Relaxed surfaces of HgCdTeSe (R3m)

Miller indices refer to the conventional cell with roughly a = 4.5 Å, c = 22.3 Å. A slab's termination, or an adsorbate's site, needn't be the most stable one. Unless it was free, the lattice is the bulk crystal's, which may come from another functional.

A (01-15) slab (5 Cd, 5 Hg, 5 Se and 5 Te atoms), relaxed in r2SCAN+rVV10 with the first 8 atoms held:
20
Lattice="4.4737 0 0 2.2368 9.735 0 0 0 27.8567" pbc="T T F"
Hg 4.474 9.195 11.695
Te 2.237 7.556 11.969
Cd 4.474 2.866 12.989
Se 2.237 1.455 13.463
Hg 2.237 6.625 14.594
Te 4.474 4.986 14.868
Cd 2.237 0.296 15.888
Se 2.237 8.62 16.363
Se 2.237 6.131 7.565
Cd 4.474 7.378 7.953
Te 2.237 0.321 8.788
Hg 4.474 1.821 9.313
Cd 2.237 5.448 10.114
Se 4.474 4.033 10.58
Te 2.237 2.494 17.646
Hg 4.474 4.236 17.724
Cd 2.237 7.51 18.895
Se 4.474 6.181 19.337
Hg 2.237 0.81 19.825
Te 2.237 9.46 20.969

A (02-21) slab (14 Cd, 14 Hg, 14 Se and 14 Te atoms), relaxed in r2SCAN+rVV10 with the first 24 atoms held:
56
Lattice="8.9473 0 0 -2.2368 14.6277 0 0 0 27.1784" pbc="T T F"
Cd 2.237 10.314 11.049
Cd 6.71 10.314 11.049
Te 2.237 13.136 11.299
Te 6.71 13.136 11.299
Hg 0 6.806 12.035
Hg 4.474 6.806 12.035
Se 0 9.461 12.27
Se 4.474 9.461 12.27
Cd 2.237 2.829 12.979
Cd 6.71 2.829 12.979
Te 2.237 5.651 13.229
Te 6.71 5.651 13.229
Hg 2.237 13.949 13.964
Hg 6.71 13.949 13.964
Se 0 1.976 14.2
Se 4.474 1.976 14.2
Cd 0 9.972 14.908
Cd 4.474 9.972 14.908
Te 0 12.794 15.158
Te 4.474 12.794 15.158
Hg 2.237 6.464 15.894
Hg 6.71 6.464 15.894
Se 2.237 9.119 16.129
Se 6.71 9.119 16.129
Te -0.22 13.567 7.037
Te 4.254 13.567 7.037
Cd 1.975 12.037 7.602
Cd 6.449 12.037 7.602
Se 2.786 9.72 8.48
Se 7.259 9.72 8.48
Hg 1.143 7.852 8.711
Hg 5.617 7.852 8.711
Te -0.653 5.979 9.216
Te 3.821 5.979 9.216
Hg 0.004 13.89 9.8
Hg 4.477 13.89 9.8
Cd 0.232 3.456 9.936
Cd 4.705 3.456 9.936
Se 2.412 2.161 10.373
Se 6.886 2.161 10.373
Cd 0.013 1.96 16.886
Cd 4.487 1.96 16.886
Te -0.004 5.09 16.977
Te 4.469 5.09 16.977
Hg 0.001 13.589 18.028
Hg 4.475 13.589 18.028
Se 2.249 1.648 18.082
Se 6.723 1.648 18.082
Hg -0.002 7.022 18.752
Hg 4.471 7.022 18.752
Cd 2.238 10.027 18.756
Cd 6.712 10.027 18.756
Te 2.238 12.698 19.37
Te 6.712 12.698 19.37
Se 0.001 9.097 20.002
Se 4.475 9.097 20.002

A (10-14) slab (10 Cd, 10 Hg, 10 Se and 10 Te atoms), relaxed in r2SCAN+rVV10 with the first 20 atoms held:
40
Lattice="8.9309 0 0 0 8.9473 0 0 0 30.3183" pbc="T T F"
Te 2.14 0 12.008
Se 6.661 0 11.969
Te 2.14 4.474 12.008
Se 6.661 4.474 11.969
Hg 4.486 0 13.511
Hg 4.486 4.474 13.511
Cd 8.76 0 13.647
Cd 8.76 4.474 13.647
Se 8.902 2.237 15.129
Se 8.902 6.71 15.129
Te 4.381 2.237 15.169
Te 4.381 6.71 15.169
Hg 6.727 2.237 16.671
Hg 6.727 6.71 16.671
Cd 2.07 2.237 16.807
Cd 2.07 6.71 16.807
Se 2.212 0 18.29
Te 6.622 0 18.329
Se 2.212 4.474 18.29
Te 6.622 4.474 18.329
Hg 8.729 0 8.463
Te 8.78 2.618 8.628
Te 8.772 6.329 8.629
Cd 4.437 4.474 8.844
Se 4.455 2.015 8.886
Se 4.447 6.933 8.887
Hg 2.131 2.219 10.297
Hg 2.122 6.727 10.297
Cd 6.6 2.225 10.483
Cd 6.592 6.723 10.483
Hg 0.04 4.494 19.922
Cd 4.295 4.484 19.932
Hg 0.039 8.935 19.922
Cd 4.294 8.928 19.931
Se 4.638 2.232 21.401
Se 4.187 6.706 21.435
Cd 6.666 6.711 21.508
Te 8.534 2.24 21.672
Te 0.379 6.714 21.683
Hg 2.208 2.237 21.752
